Relaxed structures from a DFT study of the aqueous cleavage of the Si-Cl bond of Si(SiH3)3-Cl (a cluster model of silicon after a halogen's etch) by F⁻; 3 further explicit waters

They can include metastable forms and fragments. Learned potentials proposed many of the starting structures.

The reactants' complex (1 Cl, 1 F, 15 H, 3 O and 4 Si atoms, charge -1, singlet), relaxed in B3LYP-D4 in a continuum of water:
24
pbc="F F F"
Si -2.893 1.173 -0.796
Si -1.428 0.527 0.919
Si -1.325 -1.77 1.366
Si 0.583 1.729 0.971
Cl -2.35 1.355 2.718
F 2.005 -1.327 -1.322
O 3.254 0.656 -2.453
O -0.412 -0.523 -1.292
O 2.959 -1.365 1.095
H -4.084 1.859 -0.228
H -3.359 -0.009 -1.568
H -2.214 2.113 -1.725
H -2.118 -2.528 0.364
H -1.881 -2.062 2.715
H 0.078 -2.254 1.331
H 1.452 1.496 -0.206
H 0.239 3.176 1.029
H 1.331 1.385 2.209
H 2.775 -0.103 -2.017
H 3.001 1.43 -1.93
H 0.539 -0.855 -1.296
H -0.926 -1.215 -1.732
H 2.201 -1.529 1.674
H 2.573 -1.359 0.175

The products' complex (1 Cl, 1 F, 15 H, 3 O and 4 Si atoms, charge -1, singlet), relaxed in B3LYP-D4 in a continuum of water:
24
pbc="F F F"
Si -1.344 0.292 -1.325
Si 0.053 1.996 -0.512
Si -0.116 2.404 1.794
Si 2.248 1.926 -1.344
Cl 1.23 -0.438 0.737
F -0.593 3.388 -1.202
O -1.205 -1.722 2.283
O -1.298 -3.89 0.458
O 0.933 -3.014 -1.066
H -0.595 -0.696 -2.143
H -2.051 -0.421 -0.232
H -2.385 0.899 -2.207
H -0.982 1.409 2.476
H -0.735 3.746 2.005
H 1.214 2.423 2.455
H 2.464 3.088 -2.256
H 3.258 2.026 -0.259
H 2.504 0.694 -2.133
H -0.457 -1.26 1.84
H -1.969 -1.149 2.115
H -0.542 -3.642 -0.117
H -1.33 -3.166 1.121
H 1.073 -2.185 -0.554
H 0.623 -2.707 -1.932

An intermediate (1 Cl, 1 F, 15 H, 3 O and 4 Si atoms, charge -1, singlet), relaxed in B3LYP-D4 in a continuum of water:
24
pbc="F F F"
Si -0.425 0.795 1.874
Si 0.132 1.259 -0.35
Si 0.271 3.516 -0.946
Si 1.675 -0.186 -1.353
Cl 2.424 1.989 0.923
F -1.323 0.808 -1.16
O -1.656 -2.769 1.051
O -1.994 -1.842 -1.519
O 1.031 -3.182 1.541
H -1.806 0.228 1.965
H 0.491 -0.204 2.478
H -0.41 2.027 2.706
H 1.51 3.805 -1.715
H -0.881 3.901 -1.817
H 0.229 4.402 0.245
H 2.735 0.56 -2.078
H 1.002 -1.072 -2.352
H 2.318 -1.077 -0.352
H -2.028 -2.078 1.621
H -1.786 -2.432 0.13
H -1.794 -0.886 -1.457
H -1.29 -2.2 -2.083
H 0.079 -2.989 1.362
H 1.496 -2.372 1.285
